Relaxed crystal structures

ScGaSiO5 (P4mm), relaxed in r2SCAN:
{"group": "P4mm", "cell": {"a": 3.489, "c": 7.384}, "sites": [["Sc", "1a", 0, 0, 0], ["Ga", "1b", 0.5, 0.5, 0.2663], ["Si", "1b", 0.5, 0.5, 0.7196], ["O", "1b", 0.5, 0.5, 0.5074], ["O", "2c", 0.5, 0, 0.1594], ["O", "2c", 0.5, 0, 0.7973]]}

ScGaSiO5 (Pnnm), relaxed in r2SCAN:
{"group": "Pnnm", "cell": {"a": 8.151, "b": 8.225, "c": 5.96}, "sites": [["Sc", "4e", 0, 0, 0.2439], ["Ga", "4g", 0.3662, 0.1348, 0.5], ["Si", "4g", 0.2447, 0.2506, 0], ["O", "4g", 0.4197, 0.3544, 0.5], ["O", "4g", 0.4159, 0.3509, 0], ["O", "4g", 0.1067, 0.3983, 0], ["O", "8h", 0.2314, 0.1385, 0.2293]]}

ScGaSiO5 (P-1), relaxed in r2SCAN:
{"group": "P-1", "cell": {"a": 7.434, "b": 8.319, "c": 5.91, "alpha": 91.53, "beta": 100.9, "gamma": 105.84}, "sites": [["Ga", "2i", 0.3374, 0.7035, 0.4617], ["Ga", "2i", 0.3028, 0.7, 0.9534], ["Sc", "2i", 0.1029, 0.3779, 0.6341], ["Sc", "2i", 0.1262, 0.9337, 0.1799], ["Si", "2i", 0.3049, 0.058, 0.7177], ["Si", "2i", 0.2961, 0.3427, 0.1822], ["O", "2i", 0.1175, 0.1714, 0.127], ["O", "2i", 0.1353, 0.6872, 0.1864], ["O", "2i", 0.2849, 0.4577, 0.9635], ["O", "2i", 0.2945, 0.9396, 0.9328], ["O", "2i", 0.1217, 0.1352, 0.6704], ["O", "2i", 0.1346, 0.6347, 0.6454], ["O", "2i", 0.2925, 0.4514, 0.4135], ["O", "2i", 0.3032, 0.9432, 0.4908], ["O", "2i", 0.4927, 0.28, 0.2387], ["O", "2i", 0.4958, 0.222, 0.7582]]}

ScGaSiO5 (P21/c), relaxed in r2SCAN:
{"group": "P2_1/c", "cell": {"a": 5.228, "b": 15.405, "c": 5.017, "beta": 102.89}, "sites": [["Sc", "4e", 0.7491, 0.0604, 0.0557], ["Ga", "4e", 0.8197, 0.2026, 0.5674], ["Si", "4e", 0.3069, 0.0926, 0.4639], ["O", "4e", 0.1362, 0.0264, 0.2358], ["O", "4e", 0.3934, 0.0471, 0.7653], ["O", "4e", 0.5745, 0.1243, 0.3652], ["O", "4e", 0.1229, 0.1751, 0.4752], ["O", "4e", 0.7727, 0.1879, 0.9132]]}

ScGaSiO5 (P-1), relaxed in r2SCAN:
{"group": "P-1", "cell": {"a": 5.309, "b": 35.2, "c": 4.848, "alpha": 91.78, "beta": 96.84, "gamma": 89.85}, "sites": [["Sc", "2i", 0.7439, 0.0271, 0.0407], ["Sc", "2i", 0.536, 0.1157, 0.1845], ["Sc", "2i", 0.0227, 0.1702, 0.2658], ["Sc", "2i", 0.8133, 0.259, 0.4103], ["Sc", "2i", 0.302, 0.3132, 0.4825], ["Si", "2i", 0.3012, 0.039, 0.4717], ["Si", "2i", 0.9785, 0.1041, 0.7538], ["Si", "2i", 0.5816, 0.1815, 0.6972], ["Si", "2i", 0.2562, 0.2464, 0.9749], ["Si", "2i", 0.8729, 0.3269, 0.9246], ["Ga", "2i", 0.3778, 0.3726, 0.0101], ["Ga", "2i", 0.7678, 0.4246, 0.9338], ["Ga", "2i", 0.2329, 0.4216, 0.4746], ["Ga", "2i", 0.3119, 0.4704, 1.0069], ["Ga", "2i", 0.8063, 0.4696, 0.4943], ["O", "2i", 0.1067, 0.0151, 0.2403], ["O", "2i", 0.4234, 0.0153, 0.7414], ["O", "2i", 0.5123, 0.0601, 0.3084], ["O", "2i", 0.1402, 0.0716, 0.6118], ["O", "2i", 0.1737, 0.1279, 0.9853], ["O", "2i", 0.8557, 0.1278, 0.484], ["O", "2i", 0.7683, 0.0826, 0.9167], ["O", "2i", 0.3849, 0.158, 0.466], ["O", "2i", 0.7055, 0.1576, 0.9653], ["O", "2i", 0.7891, 0.203, 0.532], ["O", "2i", 0.424, 0.2137, 0.8472], ["O", "2i", 0.4462, 0.2716, 0.2047], ["O", "2i", 0.136, 0.2688, 0.6997], ["O", "2i", 0.0437, 0.2261, 0.1401], ["O", "2i", 0.6782, 0.3039, 0.6878], ["O", "2i", 0.9633, 0.3027, 0.2021], ["O", "2i", 0.1392, 0.3407, 0.8108], ["O", "2i", 0.727, 0.3653, 1.0162], ["O", "2i", 0.3043, 0.3682, 0.359], ["O", "2i", 0.4121, 0.4159, 0.8263], ["O", "2i", 0.9099, 0.4173, 0.6106], ["O", "2i", 0.5189, 0.4454, 0.2967], ["O", "2i", 0.0412, 0.4435, 0.164], ["O", "2i", 0.6664, 0.4792, 0.8414], ["O", "2i", 0.1646, 0.4812, 0.6494]]}

ScGaSiO5 (Cc), relaxed in r2SCAN:
{"group": "Cc", "cell": {"a": 12.847, "b": 6.457, "c": 9.651, "beta": 116.43}, "sites": [["Sc", "4a", 0.048, 0.7413, 0], ["Sc", "4a", 0.1324, 0.3792, 0.8465], ["Ga", "4a", 0.947, 0.2141, 0.9796], ["Ga", "4a", 0.8339, 0.6158, 0.1115], ["Si", "4a", 0.3218, 0.5974, 0.1761], ["Si", "4a", 0.6771, 0.393, 0.7908], ["O", "4a", 0.421, 0.5338, 0.3505], ["O", "4a", 0.3729, 0.7866, 0.1078], ["O", "4a", 0.2072, 0.6788, 0.1888], ["O", "4a", 0.2916, 0.4073, 0.0557], ["O", "4a", 0.5752, 0.4572, 0.6226], ["O", "4a", 0.6338, 0.1947, 0.8526], ["O", "4a", 0.8009, 0.355, 0.7835], ["O", "4a", 0.6983, 0.5714, 0.9222], ["O", "4a", 0.0297, 0.4235, 0.9505], ["O", "4a", 0.9823, 0.6625, 0.1454]]}

ScGaSiO5 (P-1), relaxed in r2SCAN:
{"group": "P-1", "cell": {"a": 7.478, "b": 8.184, "c": 6.022, "alpha": 89.99, "beta": 101.21, "gamma": 105.54}, "sites": [["Sc", "2i", 0.3493, 0.7062, 0.4658], ["Sc", "2i", 0.2983, 0.6996, 0.9529], ["Ga", "2i", 0.093, 0.379, 0.6322], ["Ga", "2i", 0.1165, 0.927, 0.178], ["Si", "2i", 0.2852, 0.0652, 0.7092], ["Si", "2i", 0.2757, 0.3251, 0.1792], ["O", "2i", 0.1044, 0.1484, 0.1265], ["O", "2i", 0.1271, 0.6974, 0.1918], ["O", "2i", 0.2587, 0.4396, 0.959], ["O", "2i", 0.2758, 0.9464, 0.9257], ["O", "2i", 0.1036, 0.1476, 0.6651], ["O", "2i", 0.1222, 0.6224, 0.6351], ["O", "2i", 0.2735, 0.4306, 0.411], ["O", "2i", 0.2891, 0.9569, 0.4823], ["O", "2i", 0.4796, 0.2781, 0.225], ["O", "2i", 0.4799, 0.2219, 0.76]]}

Ga2SiO5 (Pnma), no spin, relaxed in r2SCAN:
{"group": "Pbnm", "cell": {"a": 7.703, "b": 7.883, "c": 5.926}, "sites": [["Ga", "4a", 0, 0, 0], ["Ga", "4c", 0.1357, 0.3481, 0.25], ["Si", "4c", 0.1589, 0.3415, 0.75], ["O", "4c", 0.3629, 0.4013, 0.75], ["O", "4c", 0.3536, 0.4399, 0.25], ["O", "4c", 0.458, 0.0065, 0.75], ["O", "8d", 0.1264, 0.2268, 0.5219]]}

Ga2SiO5 (Cc), no spin, relaxed in r2SCAN:
{"group": "Cc", "cell": {"a": 12.549, "b": 6.28, "c": 9.402, "beta": 116.01}, "sites": [["Ga", "4a", 0.048, 0.7333, 0], ["Ga", "4a", 0.13, 0.3874, 0.8408], ["Ga", "4a", 0.9439, 0.2105, 0.9666], ["Ga", "4a", 0.8335, 0.6234, 0.101], ["Si", "4a", 0.3191, 0.6084, 0.1684], ["Si", "4a", 0.6717, 0.3982, 0.783], ["O", "4a", 0.4244, 0.5535, 0.3445], ["O", "4a", 0.3664, 0.8055, 0.0958], ["O", "4a", 0.2008, 0.6695, 0.1868], ["O", "4a", 0.2906, 0.4208, 0.0382], ["O", "4a", 0.574, 0.4607, 0.6081], ["O", "4a", 0.625, 0.2018, 0.8519], ["O", "4a", 0.7977, 0.3407, 0.7766], ["O", "4a", 0.692, 0.5902, 0.9095], ["O", "4a", 0.0311, 0.4283, 0.9441], ["O", "4a", 0.9882, 0.6734, 0.1475]]}

ScGaSiO5 (C2/m), relaxed in r2SCAN:
{"group": "C2/m", "cell": {"a": 9.53, "b": 6.105, "c": 8.274, "beta": 120.03}, "sites": [["Sc", "4f", 0.25, 0.25, 0.5], ["Ga", "4i", 0.3882, 0.5, 0.2274], ["Si", "4i", 0.3827, 0, 0.2302], ["O", "4i", 0.3073, 0.5, 0.3846], ["O", "4i", 0.2958, 0, 0.359], ["O", "8j", 0.4963, 0.2248, 0.2833], ["O", "4i", 0.2489, 0, 1.0167]]}

ScGaSiO5 (C2/m), no spin, relaxed in r2SCAN:
{"group": "C2/m", "cell": {"a": 9.53, "b": 6.105, "c": 8.274, "beta": 120.03}, "sites": [["Sc", "4f", 0.25, 0.25, 0.5], ["Ga", "4i", 0.3882, 0.5, 0.2275], ["Si", "4i", 0.3827, 0, 0.2302], ["O", "4i", 0.3073, 0.5, 0.3846], ["O", "4i", 0.2958, 0, 0.3589], ["O", "8j", 0.4962, 0.2248, 0.2833], ["O", "4i", 0.249, 0, 1.0166]]}

ScGaSiO5 (P21/c), relaxed in r2SCAN:
{"group": "P2_1/c", "cell": {"a": 7.442, "b": 10.078, "c": 5.273, "beta": 109.09}, "sites": [["Sc", "4e", 0.0344, 0.1522, 0.1157], ["Ga", "4e", 0.4043, 0.1848, 0.7397], ["Si", "4e", 0.2652, 0.6014, 0.0075], ["O", "4e", 0.1053, 0.6793, 0.1028], ["O", "4e", 0.1484, 0.5388, 0.7106], ["O", "4e", 0.2279, 0.2289, 0.9347], ["O", "4e", 0.373, 0.0078, 0.7213], ["O", "4e", 0.4265, 0.7092, 0.9822]]}
